Relaxed structures: amorphous SiO2/HfO2 with an oxide layer of 75% In and 25% Zr

Each slab has the added oxide between SiO2 below and HfO2 above. Learned potentials melted, quenched and relaxed it. DFT then relaxed only its middle, for up to 12 steps.

A slab (Hf24In6O109Si24Zr2), relaxed in r2SCAN:
165
Lattice="10.5 0 0 0 10.5 0 0 0 29" pbc="T T F"
O 7.371 4.934 5.287
O 4.651 5.591 5.259
O 1.428 1.684 5.534
O 9.384 2.866 5.529
O 2.756 3.813 5.495
O 6.246 7.569 5.473
O 9.777 0.232 5.798
Si 6.162 5.963 5.776
O 4.251 1.66 5.961
Si 10.389 1.69 6.102
O 6.855 2.518 6.138
Si 8.045 3.649 6.115
Si 3.29 5.213 6.077
O 2.093 6.323 6.09
O 6.211 10.37 6.099
Si 2.782 2.344 6.183
O 8.3 8.687 6.247
O 0.492 8.458 6.437
Si 6.706 8.83 6.419
Si 5.757 1.38 6.574
Si 9.676 9.382 6.682
Si 1.117 7.121 7.128
O 6.214 5.723 7.381
O 8.59 4.231 7.555
O 3.717 4.89 7.607
O 10.267 6.33 7.614
O 10.495 1.789 7.734
O 2.528 2.356 7.801
O 6.161 8.542 7.916
O 5.701 1.542 8.187
O 9.468 9.701 8.253
O 0.676 4.146 8.419
Si 9.78 4.975 8.38
Si 5.046 5.304 8.413
O 2.06 7.514 8.399
Si 1.121 2.605 8.575
O 4.386 6.564 9.271
Si 6.465 8.979 9.441
O 5.72 4.363 9.527
Si 6.524 1.499 9.57
O 7.856 2.348 9.648
O 6.995 10.467 9.582
Si 2.824 6.824 9.701
Si 9.245 9.029 9.69
O 9.21 5.423 9.795
O 7.843 8.21 9.824
O 1.274 2.333 10.145
In 7.635 4.25 10.199
O 2.111 5.572 10.389
O 10.181 7.944 10.535
O 5.321 8.876 10.578
O 9.498 10.38 10.553
O 5.61 1.763 10.906
O 2.911 7.965 10.892
In 1.066 4.059 11.204
Si 4.039 8.886 11.544
O 9.496 3.611 11.559
O 3.33 10.334 11.883
Si 9.622 7.415 11.961
Si 9.781 0.069 12.074
O 8.13 6.777 12.116
Si 5.754 2.226 12.444
O 0.756 0.57 12.494
O 7.156 3.221 12.555
O 8.781 1.158 12.71
Si 8.757 2.811 12.725
O 0.125 6.523 12.846
O 9.525 9.039 12.782
O 4.543 3.18 12.888
Si 2.214 0.018 13.045
O 4.534 8.416 13.069
O 1.611 3.892 13.324
O 5.978 1.004 13.455
O 1.875 9.056 13.701
Hf 7.166 6.356 13.803
O 9.562 3.258 14.062
O 5.311 5.666 14.131
O 2.553 1.081 14.2
Hf 3.754 4.414 14.196
Zr 0.198 5.204 14.42
O 2.508 6.049 14.414
O 7.271 8.213 14.434
In 5.851 9.768 14.367
In 0.818 2.107 14.504
Hf 3.129 7.887 14.603
O 8.698 5.661 14.711
In 9.106 9.217 14.834
O 9.811 0.774 15.336
O 4.524 8.938 15.713
O 7.493 10.357 15.843
O 0.808 3.624 15.939
O 3.995 3.774 16.049
O 0.55 6.147 16.244
Si 8.538 1.061 16.326
O 2.183 8.209 16.483
O 9.9 8.486 16.507
O 7.939 2.538 16.556
Si 0.708 7.633 16.899
Zr 0.737 4.365 17.716
Hf 4.007 9.294 17.672
O 2.794 0.335 17.769
O 8.911 0.388 17.797
O 5.714 0.041 17.941
O 9.285 5.323 17.918
O 2.56 5.517 17.88
Hf 4.029 4.108 17.957
O 6.058 4.886 18.033
In 7.399 9.298 18.016
Hf 7.897 3.86 18.08
O 5.676 7.888 18.145
O 2.171 3.108 18.529
O 0.595 7.446 18.547
O 9.864 2.969 18.583
O 4.529 2.546 19.11
O 7.961 7.75 19.233
O 3.222 8.262 19.166
Hf 2.567 1.318 19.396
O 7.485 2.51 19.448
Hf 6.091 6.438 19.406
Hf 9.356 1.315 19.547
Hf 9.452 6.501 19.526
Hf 5.893 1.187 19.574
Hf 2.411 6.608 19.555
O 0.7 0.535 19.939
O 4.235 5.553 19.907
O 7.684 0.029 20.039
O 7.764 5.3 20.01
O 0.691 5.388 20.03
O 4.174 0.162 20.106
O 2.453 1.327 21.672
O 5.947 1.325 21.666
O 9.456 1.328 21.664
O 2.453 6.575 21.668
O 5.95 6.576 21.668
O 9.454 6.579 21.665
O 2.451 4.053 21.861
O 5.948 4.054 21.857
O 9.45 4.056 21.858
O 2.453 9.302 21.86
O 5.949 9.304 21.864
O 9.453 9.308 21.86
Hf 0.7 5.173 22.151
Hf 4.199 5.174 22.153
Hf 7.699 5.173 22.151
Hf 0.704 10.424 22.152
Hf 4.2 10.423 22.157
Hf 7.701 10.422 22.151
Hf 5.949 2.588 23.247
Hf 9.45 2.587 23.246
Hf 9.452 7.84 23.248
Hf 2.45 2.589 23.253
Hf 2.451 7.838 23.251
Hf 5.95 7.837 23.252
O 0.701 1.299 23.623
O 4.202 1.3 23.626
O 7.702 1.298 23.616
O 0.701 6.55 23.619
O 4.2 6.548 23.623
O 7.702 6.549 23.62
O 0.698 3.74 23.677
O 4.2 3.741 23.679
O 7.697 3.738 23.673
O 0.701 8.991 23.677
O 4.199 8.99 23.683
O 7.701 8.989 23.677

A slab (Hf24In6O109Si24Zr2), relaxed in r2SCAN:
165
Lattice="10.5 0 0 0 10.5 0 0 0 29" pbc="T T F"
O 0.847 8.879 5.091
O 0.932 1.259 5.306
O 0.265 6.257 5.418
O 2.784 7.264 5.433
Si 1.23 7.497 5.861
Si 0.783 10.255 5.942
O 1.045 3.868 6.011
O 5.348 8.243 6.043
O 8.918 4.305 6.08
O 4.71 5.647 6.171
Si 10.377 4.962 6.324
Si 4.135 7.156 6.29
Si 1.398 2.364 6.435
O 9.794 10.191 6.538
O 8.168 1.87 6.661
O 2.973 2.084 6.737
O 4.761 0.127 6.827
O 6.418 3.913 6.858
Si 7.937 3.423 7.035
O 7.31 9.97 7.043
O 2.071 10.156 6.96
Si 5.804 9.42 7.111
Si 8.584 0.428 7.285
Si 3.33 0.616 7.366
Si 5.347 4.935 7.486
O 1.03 7.616 7.49
O 0.608 2.029 7.816
O 3.703 7.353 7.849
O 10.328 5.417 7.887
O 4.253 4.157 8.396
O 5.888 6.121 8.508
O 8.192 3.64 8.608
O 5.713 8.797 8.615
Si 0.256 6.779 8.655
O 9.165 0.664 8.807
Si 4.938 7.411 8.905
O 3.46 0.611 8.974
O 9.383 7.438 9.267
Si 0.902 2.158 9.426
Si 8.658 2.217 9.507
O 2.16 3.148 9.654
Si 3.564 3.945 9.824
O 1.192 6.644 9.972
O 1.181 0.685 10.06
O 10.064 2.702 10.155
Si 2.716 0.252 10.34
O 3.277 5.378 10.486
O 4.924 7.592 10.498
O 7.528 1.825 10.59
O 4.607 3.285 10.848
O 2.942 9.22 10.822
Si 9.026 7.733 10.858
O 7.429 8.172 11.077
Si 2.007 6.028 11.229
O 5.866 10.278 11.169
Si 5.935 8.654 11.264
O 9.988 8.937 11.316
O 3.248 1.116 11.562
Si 6.785 1.012 11.816
O 9.128 6.425 11.775
O 1.216 5.028 12.192
O 2.693 7.127 12.273
Si 3.32 8.603 12.282
Si 4.885 3.343 12.444
O 5.887 2.081 12.649
O 5.005 8.363 12.703
In 9.696 10.214 12.811
O 7.776 0.346 12.879
O 5.428 4.756 13.002
O 0.574 1.081 13.322
Hf 2.462 1.085 13.334
O 3.503 2.999 13.335
In 10.213 5.794 13.315
O 2.807 9.587 13.451
In 5.1 6.486 13.993
O 9.418 8.883 14.443
O 1.113 7.078 14.518
O 8.864 5.061 14.662
O 3.358 5.406 14.978
O 6.87 7.003 15.067
O 3.359 1.107 15.182
O 3.71 7.833 15.241
Hf 3.423 3.327 15.357
Si 2.494 6.724 15.357
Si 8.052 5.945 15.707
Zr 7.82 8.956 15.803
Hf 0.199 8.357 16.009
O 5.136 3.087 16.111
O 1.667 3.282 16.119
O 5.966 9.835 16.095
Zr 3.814 9.91 16.086
O 9.042 7.128 16.284
O 1.734 9.643 16.609
O 1.762 6.826 16.816
O 9.398 9.804 16.774
O 7.3 5.217 16.958
In 6.241 3.37 17.714
O 4.247 0.524 17.798
O 7.365 8.446 17.845
In 0.621 3.126 17.853
O 4.652 8.361 17.995
O 6.937 1.371 18.142
O 9.787 1.487 18.089
O 9.942 4.89 18.072
O 4.877 5.014 18.111
In 6.088 6.689 18.197
O 0.015 8.204 18.263
Hf 6.093 10.085 18.323
Hf 0.608 10.377 18.322
Hf 0.867 6.281 18.57
O 1.786 1.571 18.656
O 1.955 4.499 18.778
O 7.432 3.395 19.452
O 2.265 9.805 19.511
Hf 3.453 1.146 19.573
Hf 8.496 1.499 19.594
O 7.667 6.588 19.591
Hf 8.78 8.359 19.564
Hf 8.759 4.843 19.71
Hf 3.655 4.921 19.658
O 2.403 6.744 19.729
Hf 3.586 8.332 19.712
O 7.586 10.041 19.775
O 4.357 2.98 19.962
O 4.86 10.084 20.115
O 10.05 10.119 20.053
O 9.906 3.103 20.182
O 4.88 6.643 20.17
O 10.104 6.56 20.177
O 3.612 1.344 21.776
O 8.859 1.342 21.772
O 3.607 4.836 21.778
O 8.856 4.836 21.779
O 3.61 8.335 21.779
O 8.858 8.333 21.778
O 0.884 1.338 21.973
O 6.136 1.337 21.968
O 0.882 4.838 21.981
O 6.133 4.836 21.975
O 0.884 8.335 21.976
O 6.134 8.336 21.973
Hf 5.018 3.086 22.261
Hf 10.269 3.087 22.265
Hf 5.019 6.584 22.262
Hf 10.269 6.586 22.268
Hf 5.022 10.087 22.262
Hf 10.272 10.087 22.259
Hf 2.356 1.338 23.36
Hf 7.606 1.338 23.356
Hf 2.355 4.835 23.364
Hf 7.604 4.835 23.363
Hf 2.355 8.335 23.363
Hf 7.604 8.335 23.36
O 3.647 3.086 23.734
O 8.898 3.086 23.736
O 3.646 6.586 23.733
O 8.896 6.587 23.738
O 3.65 10.089 23.731
O 8.898 10.089 23.726
O 1.207 3.085 23.792
O 6.457 3.085 23.786
O 1.206 6.589 23.796
O 6.456 6.587 23.788
O 1.209 10.088 23.786
O 6.459 10.089 23.786
